RbKMgSnTe4 (I222)

RbKMgSnTe4 was built from K2MgSnTe4 (I-42m; itself a constructed crystal) by replacing 50% of the K by Rb in an ordered pattern.

How was it computed?
We optimised the atoms and lattice with plane-wave r2SCAN in VASP, keeping the symmetry. For comparison we relaxed it with the hybrid HSE06 (VASP) and PBEsol (GPAW).

Computing times, on virtual CPUs of a shared AMD EPYC server
Method | k-points | One run
r2SCAN (VASP) | 5×5×5 | not given
PBEsol (GPAW) | 5×5×5 | 5 min on 2 CPUs
HLE17 (VASP) | 5×5×5 | not given
SCAN (GPAW) | 5×5×5 | 12 min on 6 CPUs
DD-PBE0 (VASP) | 3×3×3 | not given
HSE06 (VASP) | 2×2×2 | not given
One run is the wall time to compute the 8-atom cell from scratch, at fixed geometry with those k-points, plus any analysis of its bands, orbitals and charges, which differs between methods. One run of DD-PBE0 (VASP) leaves out the run for its permittivity. Semilocal runs correct the energies, forces and stresses of HSE06 (VASP) for a coarse k-mesh, and a single run's time leaves them out.

Spin-orbit coupling is left out of the properties listed below, though the crystal holds Te. The HSE06 k-mesh is coarse, which can put its gap about 0.05 eV off.

Where are the atoms?
The crystal is orthorhombic (I222). Its primitive cell in POSCAR format:
RbKMgSnTe4
1.0
-4.4238 4.4353 3.6767
4.4238 -4.4353 3.6767
4.4238 4.4353 -3.6767
Mg Rb K Sn Te
1 1 1 1 4
Direct
0 0 0
0 0.5 0.5
0.5 0 0.5
0.5 0.5 0
0.4266 0.0865 0.9984
0.9118 0.9135 0.34
0.0882 0.4282 0.0016
0.5734 0.5718 0.66

What does the calculation predict?
Property | Method and value
Band gap (eV) | r2SCAN gives 1.35, HSE06 gives 1.84, PBEsol gives 0.90
Formation energy (eV/atom) | r2SCAN gives −0.919, HSE06 gives −0.868, PBEsol gives −0.726
Volume per atom (Å³) | r2SCAN gives 36.07, HSE06 gives 36.21, PBEsol gives 33.92
Bulk modulus (GPa) | r2SCAN gives 18, PBEsol gives 19

In r2SCAN the gap is indirect; the valence edge is mainly Te p; the conduction edge is mainly Te p and Sn s.

What is known of its stability?
At 0 K, PBEsol finds no imaginary vibration at the zone centre.